Relaxed structures from a DFT study of these cases:
- a single Ru adatom on bare β-Si3N4(0001)
- a 2-atom Ru cluster on bare β-Si3N4(0001)
- a 3-atom Ru cluster on bare β-Si3N4(0001)
- a 4-atom Ru cluster on bare β-Si3N4(0001)
- a 5-atom Ru cluster on bare β-Si3N4(0001)
- a 6-atom Ru cluster on bare β-Si3N4(0001)

They can include metastable forms and reference structures, such as a clean host or a free molecule. Learned potentials proposed many of the starting structures, and made any amorphous part.

A slab (H18N60RuSi45, net moment 2 μB), relaxed in r2SCAN+rVV10 with the first 60 atoms held:
124
Lattice="13.1581 0 0 -6.5791 11.3953 0 0 0 25.8" pbc="T T F"
H 10.907 0.976 2
H 6.859 1.36 2
H 1.971 1.461 2
H 4.328 4.775 2
H 0.28 5.159 2
H 8.55 5.26 2
H -2.251 8.573 2
H 6.859 8.957 2
H 1.971 9.058 2
H 4.547 1.866 2.36
H -0.658 2.726 2.36
H 9.269 3.005 2.36
H -2.032 5.664 2.36
H 5.922 6.525 2.36
H 2.69 6.803 2.36
H 4.547 9.463 2.36
H -0.657 10.323 2.36
H -3.889 10.601 2.36
N 8.772 0 3.197
Si 10.487 0.212 3.197
Si 7.731 1.379 3.197
Si 1.52 2.207 3.197
N -0.204 2.392 3.197
N 4.609 2.426 3.197
N 8.752 2.779 3.197
N 2.193 3.798 3.197
Si 3.908 4.011 3.197
Si 1.152 5.177 3.197
Si 8.099 6.006 3.197
N -1.97 6.225 3.197
N 6.376 6.19 3.197
N 2.173 6.577 3.197
N -4.386 7.597 3.197
Si -2.672 7.809 3.197
Si 7.731 8.975 3.197
Si 1.52 9.804 3.197
N -0.204 9.989 3.197
N 4.609 10.023 3.197
N -4.406 10.375 3.197
N 4.386 0 4.649
N 10.985 1.02 4.649
N 1.97 1.372 4.649
N 6.782 1.406 4.649
Si 5.059 1.591 4.649
Si -1.152 2.42 4.649
Si 9.251 3.586 4.649
N -2.193 3.798 4.649
N 4.406 4.818 4.649
N 0.203 5.205 4.649
N 8.549 5.171 4.649
Si -1.52 5.39 4.649
Si 5.427 6.218 4.649
Si 2.672 7.384 4.649
N 4.386 7.597 4.649
N -2.173 8.617 4.649
N 1.97 8.969 4.649
N 6.782 9.003 4.649
Si 5.059 9.188 4.649
Si -1.152 10.017 4.649
Si -3.908 11.183 4.649
Si 10.475 0.18 6.05
Si 7.747 1.413 6.073
Si 1.499 2.22 6.083
N -0.232 2.355 6.115
N 4.67 2.426 6.114
N 8.736 2.832 6.122
N 2.197 3.811 6.106
Si 3.925 3.989 6.079
Si 1.162 5.2 6.077
Si 8.057 5.996 6.082
N 6.331 6.146 6.126
N -1.921 6.216 6.116
N 2.146 6.627 6.118
N 8.771 7.579 6.113
Si -2.665 7.781 6.072
Si 7.749 8.983 6.091
Si 1.488 9.794 6.075
N -0.231 9.931 6.116
N 4.637 10.016 6.115
N -4.4 10.393 6.096
N 2.174 11.388 6.105
N 10.823 1.058 7.499
N 2.072 1.444 7.494
N 0.22 5.075 7.549
N -2.291 8.651 7.543
N 6.81 8.909 7.528
Si -3.854 11.239 7.539
N 4.425 0.001 7.572
N 6.828 1.331 7.552
Si 5.095 1.59 7.636
Si -1.189 2.376 7.605
N -2.182 3.789 7.632
N 4.299 4.821 7.57
N 8.592 5.245 7.569
Si -1.505 5.383 7.643
N 4.373 7.613 7.635
N 2.041 9.042 7.567
Si 5.105 9.18 7.62
Si -1.17 9.989 7.631
Si 9.25 3.62 7.657
Si 5.392 6.201 7.661
Si 2.659 7.387 7.651
Si 10.438 0.022 8.766
Si 7.958 1.468 8.801
Si 3.814 3.733 8.798
Si 1.379 5.173 8.782
Si 7.907 6.207 8.805
Si -2.767 7.592 8.781
Si 1.317 9.953 8.795
N -4.461 10.484 8.934
N -0.264 2.025 8.982
Si 1.421 2.05 8.996
N 4.649 2.388 9.042
N -1.969 6.223 9.021
N 2.163 6.552 9.023
Si 7.723 9.12 8.996
N -0.258 9.965 9.047
N 4.82 10.142 9.026
N 8.781 2.812 9.061
N 6.326 6.184 9.054
N 2.138 3.697 9.266
N -4.42 7.657 9.275
N 2.199 11.383 9.262
Ru -6.193 11.38 9.584

A slab (H18N60RuSi45, net moment 2 μB), relaxed in PBEsol with the first 60 atoms held:
124
Lattice="13.1581 0 0 -6.5791 11.3953 0 0 0 25.8" pbc="T T F"
H 10.907 0.976 2
H 6.859 1.36 2
H 1.971 1.461 2
H 4.328 4.775 2
H 0.28 5.159 2
H 8.55 5.26 2
H -2.251 8.573 2
H 6.859 8.957 2
H 1.971 9.058 2
H 4.547 1.866 2.36
H -0.658 2.726 2.36
H 9.269 3.005 2.36
H -2.032 5.664 2.36
H 5.922 6.525 2.36
H 2.69 6.803 2.36
H 4.547 9.463 2.36
H -0.657 10.323 2.36
H -3.889 10.601 2.36
N 8.772 0 3.197
Si 10.487 0.212 3.197
Si 7.731 1.379 3.197
Si 1.52 2.207 3.197
N -0.204 2.392 3.197
N 4.609 2.426 3.197
N 8.752 2.779 3.197
N 2.193 3.798 3.197
Si 3.908 4.011 3.197
Si 1.152 5.177 3.197
Si 8.099 6.006 3.197
N -1.97 6.225 3.197
N 6.376 6.19 3.197
N 2.173 6.577 3.197
N -4.386 7.597 3.197
Si -2.672 7.809 3.197
Si 7.731 8.975 3.197
Si 1.52 9.804 3.197
N -0.204 9.989 3.197
N 4.609 10.023 3.197
N -4.406 10.375 3.197
N 4.386 0 4.649
N 10.985 1.02 4.649
N 1.97 1.372 4.649
N 6.782 1.406 4.649
Si 5.059 1.591 4.649
Si -1.152 2.42 4.649
Si 9.251 3.586 4.649
N -2.193 3.798 4.649
N 4.406 4.818 4.649
N 0.203 5.205 4.649
N 8.549 5.171 4.649
Si -1.52 5.39 4.649
Si 5.427 6.218 4.649
Si 2.672 7.384 4.649
N 4.386 7.597 4.649
N -2.173 8.617 4.649
N 1.97 8.969 4.649
N 6.782 9.003 4.649
Si 5.059 9.188 4.649
Si -1.152 10.017 4.649
Si -3.908 11.183 4.649
Si 10.47 0.182 6.056
Si 7.742 1.413 6.082
Si 1.504 2.221 6.09
N -0.229 2.355 6.118
N 4.675 2.428 6.122
N 8.732 2.835 6.13
N 2.199 3.814 6.117
Si 3.928 3.994 6.089
Si 1.157 5.199 6.085
Si 8.059 5.991 6.092
N 6.329 6.142 6.135
N -1.92 6.218 6.122
N 2.143 6.628 6.124
N 8.772 7.576 6.125
Si -2.664 7.786 6.08
Si 7.745 8.979 6.098
Si 1.492 9.79 6.085
N -0.23 9.925 6.122
N 4.635 10.017 6.12
N -4.401 10.39 6.101
N 2.17 11.387 6.115
N 10.81 1.073 7.499
N 2.088 1.449 7.501
N 6.804 8.895 7.534
Si -3.853 11.235 7.544
N 4.428 0 7.585
N 6.825 1.325 7.567
Si -1.183 2.376 7.609
N -2.181 3.788 7.647
N 4.296 4.826 7.586
N 0.209 5.066 7.556
N 8.598 5.242 7.583
N -2.294 8.663 7.553
N 2.058 9.039 7.578
Si 5.101 9.186 7.628
Si -1.157 9.992 7.643
Si 5.088 1.597 7.651
Si 9.249 3.61 7.671
Si -1.516 5.389 7.653
Si 5.399 6.205 7.676
Si 2.658 7.373 7.663
N 4.372 7.614 7.653
Si 10.46 0.039 8.786
Si 7.969 1.458 8.813
Si 3.794 3.726 8.808
Si 1.378 5.158 8.789
Si 7.912 6.218 8.817
Si -2.778 7.596 8.789
Si 1.328 9.957 8.805
N -4.496 10.504 8.945
N -0.276 1.975 8.993
Si 1.423 2.01 9.022
N -1.977 6.221 9.046
N 2.166 6.542 9.047
Si 7.689 9.123 9.025
N 4.872 10.165 9.048
N 4.641 2.38 9.073
N 8.792 2.809 9.092
N 6.325 6.197 9.084
N -0.254 9.971 9.073
N 2.118 3.678 9.298
N -4.425 7.671 9.308
N 2.218 11.377 9.296
Ru -6.218 11.362 9.577

A slab (H18N60RuSi45, net moment 2 μB), relaxed in rev-vdW-DF2 with the first 60 atoms held:
124
Lattice="13.1581 0 0 -6.5791 11.3953 0 0 0 25.8" pbc="T T F"
H 10.907 0.976 2
H 6.859 1.36 2
H 1.971 1.461 2
H 4.328 4.775 2
H 0.28 5.159 2
H 8.55 5.26 2
H -2.251 8.573 2
H 6.859 8.957 2
H 1.971 9.058 2
H 4.547 1.866 2.36
H -0.658 2.726 2.36
H 9.269 3.005 2.36
H -2.032 5.664 2.36
H 5.922 6.525 2.36
H 2.69 6.803 2.36
H 4.547 9.463 2.36
H -0.657 10.323 2.36
H -3.889 10.601 2.36
N 8.772 0 3.197
Si 10.487 0.212 3.197
Si 7.731 1.379 3.197
Si 1.52 2.207 3.197
N -0.204 2.392 3.197
N 4.609 2.426 3.197
N 8.752 2.779 3.197
N 2.193 3.798 3.197
Si 3.908 4.011 3.197
Si 1.152 5.177 3.197
Si 8.099 6.006 3.197
N -1.97 6.225 3.197
N 6.376 6.19 3.197
N 2.173 6.577 3.197
N -4.386 7.597 3.197
Si -2.672 7.809 3.197
Si 7.731 8.975 3.197
Si 1.52 9.804 3.197
N -0.204 9.989 3.197
N 4.609 10.023 3.197
N -4.406 10.375 3.197
N 4.386 0 4.649
N 10.985 1.02 4.649
N 1.97 1.372 4.649
N 6.782 1.406 4.649
Si 5.059 1.591 4.649
Si -1.152 2.42 4.649
Si 9.251 3.586 4.649
N -2.193 3.798 4.649
N 4.406 4.818 4.649
N 0.203 5.205 4.649
N 8.549 5.171 4.649
Si -1.52 5.39 4.649
Si 5.427 6.218 4.649
Si 2.672 7.384 4.649
N 4.386 7.597 4.649
N -2.173 8.617 4.649
N 1.97 8.969 4.649
N 6.782 9.003 4.649
Si 5.059 9.188 4.649
Si -1.152 10.017 4.649
Si -3.908 11.183 4.649
Si 10.474 0.183 6.064
Si 7.742 1.414 6.088
Si 1.503 2.217 6.098
N -0.232 2.352 6.125
N 4.674 2.426 6.127
N 8.735 2.835 6.135
N 2.198 3.812 6.117
Si 3.928 3.993 6.094
Si 1.158 5.2 6.09
Si 8.059 5.992 6.097
N 6.329 6.143 6.139
N -1.919 6.216 6.129
N 2.144 6.63 6.131
N 8.771 7.579 6.127
Si -2.663 7.785 6.086
Si 7.743 8.982 6.106
Si 1.491 9.791 6.09
N -0.232 9.927 6.128
N 4.638 10.016 6.126
N -4.402 10.394 6.107
N 2.172 11.388 6.116
N 10.817 1.063 7.518
N 2.081 1.451 7.519
N 4.426 0.001 7.593
N 6.828 1.331 7.577
Si -1.182 2.373 7.623
N 4.299 4.823 7.594
N 0.219 5.071 7.57
N 8.594 5.244 7.593
N -2.294 8.655 7.566
N 6.808 8.904 7.551
N 2.047 9.043 7.59
Si 5.101 9.185 7.639
Si -3.857 11.236 7.558
Si 5.092 1.597 7.659
Si 9.248 3.613 7.679
N -2.18 3.788 7.654
Si -1.507 5.388 7.664
Si 5.398 6.202 7.683
Si 2.655 7.383 7.673
N 4.372 7.613 7.655
Si -1.162 9.988 7.653
Si 10.452 0.04 8.816
Si 7.948 1.467 8.849
Si 3.816 3.742 8.843
Si 1.369 5.175 8.825
Si -2.761 7.601 8.824
Si 1.325 9.941 8.842
Si 7.914 6.199 8.85
N -0.266 1.999 9.012
Si 1.434 2.027 9.049
Si 7.694 9.12 9.049
N -4.484 10.496 8.963
N 4.646 2.38 9.087
N 8.793 2.812 9.106
N -1.968 6.216 9.064
N 6.322 6.194 9.097
N 2.168 6.558 9.066
N -0.263 9.971 9.09
N 4.832 10.14 9.067
N 2.132 3.696 9.315
N -4.42 7.662 9.323
N 2.203 11.381 9.313
Ru -6.209 11.374 9.624

A slab (H18N60Ru2Si45, net moment 2 μB), relaxed in r2SCAN+rVV10 with the first 60 atoms held:
125
Lattice="13.1581 0 0 -6.5791 11.3953 0 0 0 25.8" pbc="T T F"
H 10.907 0.976 2
H 6.859 1.36 2
H 1.971 1.461 2
H 4.328 4.775 2
H 0.28 5.159 2
H 8.55 5.26 2
H -2.251 8.573 2
H 6.859 8.957 2
H 1.971 9.058 2
H 4.547 1.866 2.36
H -0.658 2.726 2.36
H 9.269 3.005 2.36
H -2.032 5.664 2.36
H 5.922 6.525 2.36
H 2.69 6.803 2.36
H 4.547 9.463 2.36
H -0.657 10.323 2.36
H -3.889 10.601 2.36
N 8.772 0 3.197
Si 10.487 0.212 3.197
Si 7.731 1.379 3.197
Si 1.52 2.207 3.197
N -0.204 2.392 3.197
N 4.609 2.426 3.197
N 8.752 2.779 3.197
N 2.193 3.798 3.197
Si 3.908 4.011 3.197
Si 1.152 5.177 3.197
Si 8.099 6.006 3.197
N -1.97 6.225 3.197
N 6.376 6.19 3.197
N 2.173 6.577 3.197
N -4.386 7.597 3.197
Si -2.672 7.809 3.197
Si 7.731 8.975 3.197
Si 1.52 9.804 3.197
N -0.204 9.989 3.197
N 4.609 10.023 3.197
N -4.406 10.375 3.197
N 4.386 0 4.649
N 10.985 1.02 4.649
N 1.97 1.372 4.649
N 6.782 1.406 4.649
Si 5.059 1.591 4.649
Si -1.152 2.42 4.649
Si 9.251 3.586 4.649
N -2.193 3.798 4.649
N 4.406 4.818 4.649
N 0.203 5.205 4.649
N 8.549 5.171 4.649
Si -1.52 5.39 4.649
Si 5.427 6.218 4.649
Si 2.672 7.384 4.649
N 4.386 7.597 4.649
N -2.173 8.617 4.649
N 1.97 8.969 4.649
N 6.782 9.003 4.649
Si 5.059 9.188 4.649
Si -1.152 10.017 4.649
Si -3.908 11.183 4.649
Si 10.501 0.198 6.079
Si 7.747 1.396 6.088
Si 1.499 2.211 6.076
N -0.231 2.351 6.117
N 4.64 2.417 6.1
N 8.739 2.811 6.106
N 2.191 3.803 6.123
Si 3.921 4.002 6.104
Si 1.16 5.199 6.078
Si 8.08 6.005 6.107
N -1.919 6.199 6.128
N 6.362 6.198 6.09
N 2.147 6.616 6.104
N -4.364 7.591 6.122
Si -2.639 7.774 6.081
Si 7.757 8.985 6.064
Si 1.482 9.809 6.069
N -0.241 9.954 6.118
N 4.671 10.039 6.108
N -4.428 10.417 6.11
N 2.197 11.391 6.122
N 6.802 1.26 7.537
N 2.08 1.459 7.545
Si 5.066 1.525 7.542
N 4.351 4.883 7.52
Si 5.356 6.286 7.52
N 4.35 7.654 7.52
N 6.819 8.883 7.523
N 2.002 9.022 7.53
N 10.892 1.036 7.575
Si 9.227 3.606 7.604
N 10.948 3.778 7.636
N 0.251 5.125 7.569
N 8.533 5.212 7.591
Si 2.656 7.41 7.61
N -2.241 8.607 7.565
Si 5.104 9.195 7.614
Si -1.173 9.989 7.647
Si -3.939 11.195 7.639
N -2.217 11.37 7.617
Si -1.15 2.404 7.652
Si -1.49 5.364 7.663
Si 1.419 2.429 8.774
Si 1.431 5.246 8.799
Si -2.737 7.547 8.803
Si -5.204 9.019 8.779
Si 1.354 9.884 8.816
Si 3.9 11.323 8.789
N 4.791 2.533 8.895
N 8.555 2.761 8.938
Si 7.782 1.24 9.02
N -0.168 2.411 9.015
Si 7.94 6 9.036
N 6.29 6.382 8.95
N 2.199 6.638 9.031
N -0.227 10.014 9.046
N 4.723 9.979 9.045
N -4.44 10.405 9.028
Si 4.112 4.112 9.076
N -1.945 6.18 9.055
N 2.305 3.827 9.269
N 8.762 7.579 9.269
N 2.252 11.285 9.304
Ru 6.594 3.136 9.394
Ru 6.088 5.038 10.385

A slab (H18N60Ru2Si45, net moment 2 μB), relaxed in r2SCAN+rVV10 with the first 60 atoms held:
125
Lattice="13.1581 0 0 -6.5791 11.3953 0 0 0 25.8" pbc="T T F"
H 10.907 0.976 2
H 6.859 1.36 2
H 1.971 1.461 2
H 4.328 4.775 2
H 0.28 5.159 2
H 8.55 5.26 2
H -2.251 8.573 2
H 6.859 8.957 2
H 1.971 9.058 2
H 4.547 1.866 2.36
H -0.658 2.726 2.36
H 9.269 3.005 2.36
H -2.032 5.664 2.36
H 5.922 6.525 2.36
H 2.69 6.803 2.36
H 4.547 9.463 2.36
H -0.657 10.323 2.36
H -3.889 10.601 2.36
N 8.772 0 3.197
Si 10.487 0.212 3.197
Si 7.731 1.379 3.197
Si 1.52 2.207 3.197
N -0.204 2.392 3.197
N 4.609 2.426 3.197
N 8.752 2.779 3.197
N 2.193 3.798 3.197
Si 3.908 4.011 3.197
Si 1.152 5.177 3.197
Si 8.099 6.006 3.197
N -1.97 6.225 3.197
N 6.376 6.19 3.197
N 2.173 6.577 3.197
N -4.386 7.597 3.197
Si -2.672 7.809 3.197
Si 7.731 8.975 3.197
Si 1.52 9.804 3.197
N -0.204 9.989 3.197
N 4.609 10.023 3.197
N -4.406 10.375 3.197
N 4.386 0 4.649
N 10.985 1.02 4.649
N 1.97 1.372 4.649
N 6.782 1.406 4.649
Si 5.059 1.591 4.649
Si -1.152 2.42 4.649
Si 9.251 3.586 4.649
N -2.193 3.798 4.649
N 4.406 4.818 4.649
N 0.203 5.205 4.649
N 8.549 5.171 4.649
Si -1.52 5.39 4.649
Si 5.427 6.218 4.649
Si 2.672 7.384 4.649
N 4.386 7.597 4.649
N -2.173 8.617 4.649
N 1.97 8.969 4.649
N 6.782 9.003 4.649
Si 5.059 9.188 4.649
Si -1.152 10.017 4.649
Si -3.908 11.183 4.649
Si 10.496 0.196 6.095
Si 7.743 1.401 6.076
Si 1.498 2.219 6.089
N -0.222 2.408 6.094
N 4.665 2.409 6.127
N 8.718 2.828 6.111
N 2.208 3.801 6.12
Si 3.937 3.982 6.084
Si 1.17 5.196 6.071
Si 8.051 6.002 6.076
N 6.325 6.145 6.129
N -1.904 6.242 6.106
N 2.161 6.618 6.116
N -4.37 7.574 6.102
Si -2.654 7.792 6.074
Si 7.764 8.97 6.073
Si 1.499 9.798 6.079
N -0.229 9.943 6.117
N 4.647 10.016 6.115
N -4.406 10.392 6.104
N 2.188 11.392 6.12
N 10.912 1.085 7.499
N 1.953 1.402 7.539
Si -1.251 2.492 7.508
N 10.91 3.865 7.526
N 0.218 5.082 7.528
N 6.832 8.827 7.497
N 6.843 1.327 7.571
Si 9.215 3.626 7.626
N 4.307 4.807 7.579
N 8.555 5.238 7.56
Si -1.498 5.41 7.619
N -2.275 8.646 7.563
N 2.069 9.033 7.556
Si 5.14 9.164 7.574
Si -1.152 10.002 7.645
Si -3.908 11.21 7.586
N -2.194 11.386 7.614
Si 5.102 1.574 7.659
Si 5.39 6.191 7.673
Si 2.659 7.38 7.653
N 4.379 7.615 7.666
Si 8.032 1.42 8.792
Si 3.794 3.711 8.799
Si 1.365 5.144 8.779
Si 7.895 6.16 8.816
Si -2.744 7.564 8.781
Si 1.407 10.008 8.773
N 5.063 10.269 8.923
Si 1.277 2.04 9
N -0.352 2.553 8.975
N 8.812 2.804 9.044
N -1.935 6.204 9.033
N 2.168 6.516 9.012
Si 7.741 8.996 8.964
N -0.178 10.015 9.018
N -4.554 10.436 8.971
Si 10.704 0.315 9.058
N 4.638 2.375 9.054
N 6.318 6.185 9.078
N 2.123 3.664 9.269
N 8.762 7.587 9.282
N 2.327 11.385 9.25
Ru 6.742 11.021 9.72
Ru 12.06 1.557 10.477

A slab (H18N60Ru2Si45, net moment 4 μB), relaxed in r2SCAN+rVV10 with the first 60 atoms held:
125
Lattice="13.1581 0 0 -6.5791 11.3953 0 0 0 25.8" pbc="T T F"
H 10.907 0.976 2
H 6.859 1.36 2
H 1.971 1.461 2
H 4.328 4.775 2
H 0.28 5.159 2
H 8.55 5.26 2
H -2.251 8.573 2
H 6.859 8.957 2
H 1.971 9.058 2
H 4.547 1.866 2.36
H -0.658 2.726 2.36
H 9.269 3.005 2.36
H -2.032 5.664 2.36
H 5.922 6.525 2.36
H 2.69 6.803 2.36
H 4.547 9.463 2.36
H -0.657 10.323 2.36
H -3.889 10.601 2.36
N 8.772 0 3.197
Si 10.487 0.212 3.197
Si 7.731 1.379 3.197
Si 1.52 2.207 3.197
N -0.204 2.392 3.197
N 4.609 2.426 3.197
N 8.752 2.779 3.197
N 2.193 3.798 3.197
Si 3.908 4.011 3.197
Si 1.152 5.177 3.197
Si 8.099 6.006 3.197
N -1.97 6.225 3.197
N 6.376 6.19 3.197
N 2.173 6.577 3.197
N -4.386 7.597 3.197
Si -2.672 7.809 3.197
Si 7.731 8.975 3.197
Si 1.52 9.804 3.197
N -0.204 9.989 3.197
N 4.609 10.023 3.197
N -4.406 10.375 3.197
N 4.386 0 4.649
N 10.985 1.02 4.649
N 1.97 1.372 4.649
N 6.782 1.406 4.649
Si 5.059 1.591 4.649
Si -1.152 2.42 4.649
Si 9.251 3.586 4.649
N -2.193 3.798 4.649
N 4.406 4.818 4.649
N 0.203 5.205 4.649
N 8.549 5.171 4.649
Si -1.52 5.39 4.649
Si 5.427 6.218 4.649
Si 2.672 7.384 4.649
N 4.386 7.597 4.649
N -2.173 8.617 4.649
N 1.97 8.969 4.649
N 6.782 9.003 4.649
Si 5.059 9.188 4.649
Si -1.152 10.017 4.649
Si -3.908 11.183 4.649
Si 10.504 0.195 6.074
Si 7.76 1.38 6.071
Si 1.5 2.203 6.078
N -0.227 2.345 6.114
N 4.645 2.414 6.119
N 8.755 2.796 6.102
N 2.189 3.797 6.117
Si 3.919 3.987 6.09
Si 1.167 5.201 6.075
Si 8.076 6.011 6.098
N -1.915 6.209 6.125
N 6.358 6.206 6.091
N 2.144 6.627 6.112
N -4.372 7.595 6.126
Si -2.644 7.781 6.084
Si 7.748 8.992 6.073
Si 1.473 9.801 6.075
N -0.252 9.946 6.128
N 4.672 10.037 6.107
N -4.422 10.415 6.114
N 2.205 11.376 6.109
N 6.822 1.252 7.499
N 4.348 4.867 7.495
Si 5.337 6.28 7.506
N 4.34 7.655 7.54
N 6.799 8.88 7.534
N 10.886 1.049 7.56
N 2.066 1.438 7.553
Si 5.12 1.573 7.601
Si -1.15 2.406 7.642
Si 9.266 3.615 7.583
N -2.181 3.796 7.597
N 0.267 5.132 7.569
N 8.509 5.188 7.558
Si 2.641 7.424 7.629
N -2.269 8.607 7.576
N 1.981 9.038 7.559
Si 5.082 9.207 7.622
Si -3.921 11.181 7.65
N 4.376 0.013 7.655
Si -1.472 5.377 7.654
Si -1.191 9.993 7.667
Si 1.401 2.408 8.772
Si 1.451 5.223 8.793
Si -2.775 7.52 8.803
Si 7.955 8.952 8.779
Si 1.314 9.96 8.812
Si 3.836 11.369 8.783
Si 7.775 1.419 8.925
N -0.185 2.412 9.018
N 5 2.615 8.98
N 8.684 2.81 8.967
Si 4.112 4.073 9.039
N -1.942 6.174 9.05
N 6.258 6.328 8.966
N 2.233 6.606 9.047
N 4.635 10.004 9.033
N -4.415 10.332 9.014
Si 7.911 5.829 9.073
N -0.263 9.986 9.073
N 2.312 3.789 9.246
N 8.718 7.483 9.281
N 2.178 11.391 9.281
Ru 6.804 3.484 9.738
Ru 5.41 5.414 10.434

A slab (H18N60Ru2Si45, net moment 2 μB), relaxed in PBEsol with the first 60 atoms held:
125
Lattice="13.1581 0 0 -6.5791 11.3953 0 0 0 25.8" pbc="T T F"
H 10.907 0.976 2
H 6.859 1.36 2
H 1.971 1.461 2
H 4.328 4.775 2
H 0.28 5.159 2
H 8.55 5.26 2
H -2.251 8.573 2
H 6.859 8.957 2
H 1.971 9.058 2
H 4.547 1.866 2.36
H -0.658 2.726 2.36
H 9.269 3.005 2.36
H -2.032 5.664 2.36
H 5.922 6.525 2.36
H 2.69 6.803 2.36
H 4.547 9.463 2.36
H -0.657 10.323 2.36
H -3.889 10.601 2.36
N 8.772 0 3.197
Si 10.487 0.212 3.197
Si 7.731 1.379 3.197
Si 1.52 2.207 3.197
N -0.204 2.392 3.197
N 4.609 2.426 3.197
N 8.752 2.779 3.197
N 2.193 3.798 3.197
Si 3.908 4.011 3.197
Si 1.152 5.177 3.197
Si 8.099 6.006 3.197
N -1.97 6.225 3.197
N 6.376 6.19 3.197
N 2.173 6.577 3.197
N -4.386 7.597 3.197
Si -2.672 7.809 3.197
Si 7.731 8.975 3.197
Si 1.52 9.804 3.197
N -0.204 9.989 3.197
N 4.609 10.023 3.197
N -4.406 10.375 3.197
N 4.386 0 4.649
N 10.985 1.02 4.649
N 1.97 1.372 4.649
N 6.782 1.406 4.649
Si 5.059 1.591 4.649
Si -1.152 2.42 4.649
Si 9.251 3.586 4.649
N -2.193 3.798 4.649
N 4.406 4.818 4.649
N 0.203 5.205 4.649
N 8.549 5.171 4.649
Si -1.52 5.39 4.649
Si 5.427 6.218 4.649
Si 2.672 7.384 4.649
N 4.386 7.597 4.649
N -2.173 8.617 4.649
N 1.97 8.969 4.649
N 6.782 9.003 4.649
Si 5.059 9.188 4.649
Si -1.152 10.017 4.649
Si -3.908 11.183 4.649
Si 10.495 0.203 6.104
Si 7.738 1.398 6.084
Si 1.504 2.218 6.095
N -0.22 2.408 6.101
N 4.668 2.41 6.133
N 8.713 2.828 6.116
N 2.211 3.803 6.133
Si 3.941 3.988 6.094
Si 1.166 5.194 6.079
Si 8.052 5.997 6.085
N 6.323 6.143 6.137
N -1.901 6.246 6.111
N 2.159 6.618 6.121
N -4.37 7.571 6.115
Si -2.653 7.798 6.082
Si 7.761 8.966 6.081
Si 1.502 9.793 6.089
N -0.228 9.94 6.123
N 4.647 10.019 6.119
N -4.406 10.388 6.109
N 2.187 11.39 6.134
N 10.903 1.097 7.511
N 1.966 1.403 7.543
Si -1.246 2.501 7.521
N 10.905 3.87 7.532
N 0.207 5.068 7.535
N 6.827 8.812 7.508
N 6.838 1.321 7.582
Si 9.212 3.614 7.638
N 4.309 4.813 7.593
N 8.556 5.234 7.574
Si -1.508 5.418 7.629
N -2.279 8.659 7.572
N 2.075 9.024 7.566
Si 5.136 9.17 7.578
Si -3.908 11.203 7.594
N -2.193 11.387 7.627
Si 5.095 1.58 7.672
Si 5.398 6.197 7.689
Si 2.656 7.362 7.667
N 4.377 7.619 7.687
Si -1.143 10.008 7.656
Si 8.037 1.407 8.803
Si 3.782 3.705 8.808
Si 1.361 5.117 8.79
Si 7.899 6.17 8.831
Si -2.751 7.567 8.789
Si 1.411 10.012 8.78
N 5.092 10.3 8.921
Si 1.266 2.005 9.012
N -0.363 2.56 9.009
N 2.173 6.494 9.034
Si 7.715 8.992 8.997
N -0.179 10.022 9.044
N -4.581 10.449 8.987
Si 10.709 0.348 9.09
N 4.642 2.371 9.083
N 8.822 2.796 9.071
N -1.938 6.203 9.057
N 6.315 6.202 9.11
N 2.112 3.636 9.3
N 8.762 7.597 9.32
N 2.338 11.379 9.284
Ru 6.739 11.06 9.698
Ru 12.086 1.539 10.5
